Relaxed structures: amorphous As35Sb25Se40

A learned potential made each cell by melting and quenching, and set its density. DFT then relaxed only the atoms.

A cell of the glass (28 As, 20 Sb and 32 Se atoms), relaxed in r2SCAN-D3:
80
Lattice="13.355 0 0 0 13.355 0 0 0 13.355" pbc="T T T"
Se 12.814 8.773 0.135
As 2.796 3.38 0.446
Se 0.091 12.273 0.428
As 11.474 4.609 1.108
As 5.161 3.228 1.221
As 8.95 8.788 1.405
Se 6.355 11.784 1.532
As 11.338 9.374 1.929
Se 12.933 1.753 2.282
As 13.344 5.808 2.252
Sb 2.21 1.705 2.469
As 8.44 11.004 2.494
Se 8.447 1.736 2.603
As 7.847 5.264 2.674
Sb 6.215 0.482 3.118
As 10.171 4.584 3.203
As 4.777 9.336 3.214
Se 1.906 11.663 3.323
As 12.324 7.704 3.445
As 2.278 9.284 3.409
Se 4.804 6.877 3.497
As 8.315 7.593 3.462
Se 11.118 12.054 3.754
Se 2.282 3.503 4.346
Sb 13.089 4.139 4.448
As 10.369 6.701 4.492
Sb 9.899 0.867 4.649
Sb 6.8 4.145 4.931
As 7.898 10.447 4.871
Sb 0.054 12.207 5.083
As 7.612 12.851 5.208
As 2.075 6.665 5.404
As 5.541 10.001 5.47
Se 3.799 0.236 5.824
Sb 6.036 6.882 5.849
As 2.185 9.121 5.873
As 13.142 9.643 6.004
Se 9.066 3.966 6.208
Se 0.064 5.797 6.427
Sb 4.237 2.665 6.695
Sb 5.771 12.673 7.246
Se 11.08 0.043 7.433
Sb 3.739 5.939 7.37
As 12.233 2.133 7.823
As 1.061 0.921 7.858
Se 6.355 1.864 8.068
Se 13.024 9.837 8.408
Se 2.305 2.833 8.533
Sb 8.907 7.794 8.655
Sb 8.541 4.09 8.763
Se 6.91 6.122 8.87
Se 8.34 11.768 8.869
Se 10.65 5.858 8.951
Se 3.202 7.892 8.987
As 1.72 10.995 9.013
As 10.528 12.521 9.641
Se 0.853 13.06 9.926
Se 11.928 2.428 10.198
Se 4.646 12.599 10.217
As 9.801 1.36 10.481
As 6.48 9.453 10.64
Sb 4.622 1.881 10.811
Se 4.456 4.918 11.181
Se 8.66 8.517 11.153
Sb 7.029 12.018 11.15
Se 0.562 5.372 11.306
Sb 11.992 7.042 11.264
Se 1.755 9.907 11.272
Sb 2.793 6.953 11.393
Sb 12.36 10.881 11.924
Se 7.842 3.67 12.319
Se 2.684 1.384 12.502
Se 5.187 8.845 12.651
Se 9.897 11.589 12.825
As 6.383 1.8 12.928
Se 10.29 6.123 13.004
Sb 3.457 10.703 13.091
Sb 10.026 0.786 13.153
Sb 6.097 5.366 13.248
As 12.785 1.155 13.258

A cell of the glass (28 As, 20 Sb and 32 Se atoms), relaxed in r2SCAN-D3:
80
Lattice="13.355 0 0 0 13.355 0 0 0 13.355" pbc="T T T"
As 12.358 0.674 0.118
Sb 4.037 7.955 0.206
Se 10.527 6.816 0.337
As 4.595 11.573 0.725
As 1.373 1.194 0.76
Sb 11.625 3.163 0.792
As 1.269 3.659 0.947
As 12.329 8.365 1.028
Se 9.006 11.43 1.141
Se 4.755 2.193 1.151
As 5.866 9.562 1.31
Se 9.098 2.36 1.623
Se 5.25 6.098 1.608
Se 1.182 10.575 2.008
Se 0.32 6.684 2.061
As 8.269 4.515 2.325
As 10.374 5.838 2.561
Sb 2.328 8.264 2.743
As 0.652 1.141 3.138
As 12.728 3.27 3.188
As 9.066 7.819 3.262
Sb 3.782 12.307 3.352
Se 6.227 13.198 3.355
Sb 7.842 11.143 3.467
Sb 2.641 4.682 3.777
Se 2.641 2.046 4.182
Se 11.058 8.809 4.302
Se 4.274 10.021 4.439
Se 9.569 12.877 4.371
As 11.075 2.515 4.876
Sb 8.13 4.393 5.073
Se 7.782 6.978 5.106
Se 4.616 4.511 5.53
Sb 1.816 9.482 5.538
Se 0.77 11.834 5.487
Se 0.782 5.301 5.585
Se 10.677 4.74 5.723
Sb 4.34 7.008 6.285
Se 12.654 1.635 6.437
As 10.118 9.5 6.368
As 10.397 11.991 6.395
As 3.885 12.707 6.585
Sb 1.385 3.204 6.927
Se 6.93 10.806 6.886
As 12.39 9.418 7.384
As 1.609 12.859 7.543
Se 4.856 1.24 7.696
Se 6.284 7.037 8.01
As 8.499 12.247 8.035
Se 2.649 7.016 8.232
As 4.886 11.073 8.155
Se 8.109 3.206 8.573
As 12.358 11.442 8.816
Se 12.218 7.603 8.916
Sb 9.193 5.533 9.056
Se 0.431 4.158 9.174
Se 1.379 11.042 9.183
Se 4.619 3.986 9.44
As 5.674 13.081 9.434
As 9.005 10.267 9.482
Sb 11.155 2.17 9.787
Sb 4.579 6.558 9.9
Sb 2.417 2.99 10.431
As 7.527 2.272 10.721
As 11.076 10.835 10.808
Se 10.773 4.539 10.976
Se 7.644 6.366 10.97
As 11.511 8.442 11.053
Se 7.253 10.859 11.055
Se 9.41 0.847 11.222
Se 13.041 1.024 11.174
As 3.932 13.295 11.235
As 3.533 10.932 11.951
As 0.311 8.457 12.266
Sb 2.32 5.024 12.398
Sb 8.239 4.276 12.459
Sb 0.93 11.058 12.755
Sb 5.95 0.316 13.067
Sb 5.153 4.312 13.064
Sb 8.047 9.454 13.117

A cell of the glass (28 As, 20 Sb and 32 Se atoms), relaxed in r2SCAN-D3:
80
Lattice="13.355 0 0 0 13.355 0 0 0 13.355" pbc="T T T"
As 8.454 6.629 0.016
As 11.97 5.76 0.063
Sb 1.594 10.576 0.053
Se 4.937 12.431 0.084
As 12.853 8.936 0.242
Se 1.595 3.429 0.251
Sb 12.406 3.144 0.612
Sb 7.929 12.459 0.643
As 4.293 1.255 0.725
As 0.625 6.909 1.009
Sb 4.999 9.631 1.131
Se 10.52 12.961 1.236
Se 0.821 0.112 1.681
Se 4.843 7.072 1.749
As 8.673 2.782 2.139
As 10.764 5.564 2.286
Se 2.692 10.09 2.366
As 7.107 0.898 2.475
Sb 10.123 9.356 2.727
Se 6.725 10.327 3.018
Se 12.322 3.9 3.141
As 3.915 1.382 3.206
As 7.783 8.177 3.311
As 1.439 1.545 3.518
Sb 4.863 4.143 3.537
Se 7.615 4.312 3.578
Se 11.623 7.4 3.588
Sb 10.684 13.268 3.775
Se 8.145 0.146 4.437
Se 2.212 4.904 4.449
As 1.949 7.262 4.405
Sb 3.897 12.179 4.357
Se 10.975 10.826 4.655
As 1.42 12.925 5.069
As 4.181 7.97 5.322
Sb 7.49 7.831 6.024
Se 5.478 4.044 6.076
Se 9.43 3.335 6.319
As 3.197 10.009 6.298
Sb 11.712 4.546 6.386
Se 0.599 7.517 6.412
Se 7.254 10.373 6.455
Se 5.001 13.21 6.638
Se 10.059 7.758 6.697
Sb 2.543 1.224 6.886
Se 13.051 2.287 6.971
Sb 3.26 4.659 7.25
As 4.116 7.191 7.638
As 9.587 13.25 7.58
As 11.965 12.673 7.666
Sb 5.173 10.824 7.91
As 2.066 8.514 7.992
Se 12.086 10.268 7.976
As 7.108 1.965 8.473
As 9.566 2.224 8.461
As 9.888 9.377 8.456
Se 11.863 5.131 8.875
Se 1.969 0.546 9.256
Sb 0.349 3.173 9.364
Se 7.503 5.903 9.386
As 8.529 12.013 9.453
Se 4.234 4.017 9.726
As 6.544 3.788 10.079
Sb 12.654 12.788 10.223
As 6.811 0.357 10.315
As 10.484 8.125 10.561
Se 0.822 6.327 10.667
Se 12.035 1.876 10.879
Sb 13.108 8.694 10.906
Sb 9.502 5.627 11.066
Se 10.249 11.922 11.108
Se 6.883 9.581 11.194
Se 2.986 8.894 11.981
Se 8.188 1.104 12.176
As 2.317 6.607 12.54
Sb 8.962 9.248 12.502
Sb 5.851 6.681 12.71
Sb 7.853 3.654 13.087
As 2.003 1.088 13.177
Se 5.359 4.109 13.335

A cell of the glass (28 As, 20 Sb and 32 Se atoms), relaxed in r2SCAN-D3:
80
Lattice="13.355 0 0 0 13.355 0 0 0 13.355" pbc="T T T"
Se 8.37 12.832 0.106
As 13.335 2.634 0.164
As 2.327 3.318 0.576
Se 2.757 0.97 0.938
Sb 10.883 12.744 0.851
Se 8.587 2.513 1.404
Sb 3.329 7.773 1.363
As 4.833 11.055 1.439
Sb 13.199 5.85 1.564
As 1.162 10.827 1.558
Sb 6.361 1.173 1.865
Sb 7.367 4.797 1.909
As 8.758 9.342 2.072
Se 10.77 6.449 2.337
As 12.642 9.759 2.908
As 3.111 9.961 2.92
As 6.888 10.616 2.924
As 10.601 11.283 3.069
Se 5.632 3.372 3.24
Se 1.178 7.2 3.296
Se 4.043 0.11 3.85
Se 0.382 0.956 3.898
Sb 7.693 13.011 3.975
Sb 2.789 4.779 4.14
As 12.419 4.002 4.37
Se 7.812 7.311 4.639
As 10.928 5.963 4.689
As 9.151 4.225 4.98
Se 13.347 10.551 5.081
Sb 11.948 12.749 5.064
Sb 6.266 9.364 5.241
As 2.218 0.606 5.396
Se 10.857 2.56 5.444
Se 4.029 6.53 5.616
As 5.554 12.741 5.593
As 3.298 2.751 6.034
As 0.771 4.881 5.953
As 5.77 5.07 6.444
Se 8.234 10.537 6.395
Se 0.36 7.087 6.642
Sb 6.362 1.76 6.699
As 7.491 6.751 6.998
Se 3.06 10.1 7.224
Se 8.986 4.867 7.285
As 1.689 3.481 7.752
Se 0.553 13.095 7.882
Sb 11.187 8.921 7.956
Sb 3.127 12.477 8.224
Se 10.587 11.966 8.315
Se 7.997 0.806 8.57
Sb 6.722 11.246 8.561
As 4.698 2.216 8.729
As 2.91 5.523 8.662
As 12.668 6.835 8.84
As 5.218 4.652 8.857
Se 6.037 8.821 9.398
Se 13.3 9.041 9.509
Sb 3.473 9.108 9.607
Se 9.433 8.78 9.832
As 8.996 11.156 9.996
Sb 12.523 12.543 10.016
Se 8.567 3.969 10.547
Sb 6.496 1.405 10.611
Se 1.992 1.421 10.741
As 3.216 11.6 10.75
Se 11.159 1.31 10.869
Se 2.302 5.274 10.99
Sb 12.605 3.472 11.078
Se 5.503 12.271 11.189
Sb 7.189 6.046 11.361
As 3.346 3.199 11.67
Sb 10.115 4.229 12.624
Se 11.177 10.637 12.712
As 0.967 0.497 12.755
Se 9.254 6.728 12.82
Sb 8.558 10.19 12.949
Se 13.042 7.561 12.985
As 1.559 9.047 13.15
Se 5.735 4.973 13.236
Se 5.103 9.294 13.231

A cell of the glass (28 As, 20 Sb and 32 Se atoms), relaxed in r2SCAN-D3:
80
Lattice="13.355 0 0 0 13.355 0 0 0 13.355" pbc="T T T"
Se 7.364 2.146 0.01
As 9.741 9.842 0.096
Se 1.57 5.218 0.921
Se 11.061 3.123 1.012
As 8.66 7.089 1.181
Se 13.113 8.572 1.442
Se 9.58 13.168 1.437
Se 5.474 5.254 1.752
As 10.826 11.223 1.929
Sb 5.905 1.821 2.141
As 7.24 8.95 2.127
Se 6.057 12.548 2.255
Se 1.301 1.557 2.467
As 1.073 6.945 2.59
As 7.699 5.369 2.772
Sb 10.89 7.453 2.765
Se 3.194 8.162 2.787
Sb 3.569 12.147 2.877
Sb 12.509 3.547 3.214
As 4.388 6.249 3.67
Sb 9.331 9.839 3.679
As 8.081 1.921 3.788
Sb 13.297 13.108 3.933
As 3.175 1.198 4.063
Sb 6.764 7.39 4.302
Se 11.455 1.492 4.394
Se 10.311 4.887 4.545
As 7.849 13.011 4.827
As 4.574 11.023 5.057
Se 12.903 7.573 5.313
Se 6.908 3.26 5.446
Se 11.635 11.006 5.813
Se 0.799 3.426 5.92
As 5.532 13.174 5.851
Sb 1.725 0.352 6.169
Sb 2.119 5.662 6.163
Se 2.502 11.118 6.293
As 11.554 5.797 6.388
As 9.796 7.465 6.646
Se 9.153 0.427 6.731
As 8.774 3.685 6.949
As 4.273 4.276 6.943
Se 4.026 8.119 7.21
Sb 12.945 9.29 7.282
Sb 7.38 10.321 7.415
As 8.109 5.978 7.664
Sb 9.981 11.602 7.888
Se 6.071 12.476 8.074
Se 11.679 2.472 8.257
Se 0.959 6.047 8.48
Sb 5.113 6.16 8.616
Se 10.818 8.436 8.602
Sb 0.762 3.469 8.735
As 3.45 3.086 8.896
Sb 4.053 9.934 9.107
Se 7.606 3.216 9.169
Se 12.862 12.15 9.523
Se 6.636 9.022 9.675
As 8.378 5.312 10.071
As 0.763 0.726 10.162
As 3.298 5.094 10.333
As 10.695 2.457 10.406
Se 2.34 8.523 10.433
As 10.827 4.92 10.498
Se 9.318 12.624 10.662
As 2.579 12.887 11.425
Sb 5.504 1.974 11.512
As 0.98 3.511 11.538
As 11.538 12.059 11.539
Se 11.342 9.685 11.697
As 12.653 1.775 11.902
Se 5.083 4.478 11.876
As 0.252 5.733 12.34
Sb 6.616 9.054 12.449
Se 4.686 10.724 12.684
Se 3.416 1.208 12.934
Sb 2.478 9.372 12.867
Sb 8.09 11.929 12.864
Se 1.218 11.676 12.968
Sb 11.072 5.42 13.15

A cell of the glass (28 As, 20 Sb and 32 Se atoms), relaxed in r2SCAN-D3:
80
Lattice="13.355 0 0 0 13.355 0 0 0 13.355" pbc="T T T"
As 5.69 7.737 0.314
Sb 1.325 5.934 0.537
Se 3.715 0.854 0.899
Se 8.325 10.595 1.164
Se 12.769 7.262 1.677
As 7.197 1.79 1.811
Sb 9.826 4.78 2.01
Se 4.889 10.691 2.038
Se 9.089 7.289 2.105
Se 3.174 6.688 2.205
As 6.667 7.152 2.501
Se 1.421 3.464 2.569
Sb 1.213 12.403 2.569
Se 12.465 10.94 2.936
Sb 8.964 0.12 3.096
Sb 5.046 0.963 3.178
As 2.796 10.255 3.213
As 7.771 3.657 3.334
As 6.58 9.514 3.364
Sb 12.819 2.524 3.99
As 12.959 6.704 3.981
As 11.414 4.798 4.189
Sb 2.064 5.448 4.174
Se 4.876 3.264 4.417
Se 9.281 2.219 4.594
Se 7.17 12.431 4.694
Se 1.056 13.21 5.126
Sb 4.897 8.586 5.214
Se 9.96 9.589 5.195
As 3.621 10.895 5.506
Sb 12.483 11.36 5.502
Se 10.658 13.214 5.884
Se 0.585 3.619 6.159
As 9.414 6.111 6.45
As 1.699 9.651 6.478
Sb 8.725 11.528 6.548
Sb 3.858 2.222 6.612
As 6.882 6.391 6.607
Se 2.529 7.403 6.811
As 10.712 8.12 6.97
Se 6.605 8.724 7.153
Sb 7.535 3.165 7.501
As 10.88 2.982 7.623
Se 5.937 1.218 7.782
Se 3.921 4.516 7.891
As 0.054 0.306 8.043
As 13.245 2.763 8.314
Se 10.319 5.182 8.501
As 6.107 5.159 8.665
Se 2.314 0.126 8.756
Sb 1.024 7.236 8.973
As 9.604 9.194 8.976
As 1.443 9.896 8.968
Se 9.543 0.001 9.242
As 12.543 10.897 9.361
As 9.329 2.407 9.474
Se 8.24 7.456 9.835
Se 5.216 11.92 9.862
As 11.677 8.723 10.243
Se 4.6 8.4 10.304
As 2.951 6.767 10.829
As 12.996 0.805 10.863
As 8.642 11.866 10.897
Sb 3.344 10.517 10.996
As 2.068 0.635 11.18
Se 2.537 3.005 11.417
Se 6.472 1.971 11.478
As 12.954 11.833 11.582
Se 12.35 4.199 12.019
Sb 6.37 12.789 12.061
Se 1.583 8.066 12.33
Sb 9.808 4.009 12.43
Sb 8.951 7.204 12.393
Se 11.03 9.192 12.502
Se 6.654 5.809 12.577
As 7.351 9.369 12.736
Sb 10.481 11.833 12.881
Sb 4.592 2.951 13.045
Se 10.211 1.486 13.351
Sb 12.809 1.961 13.35
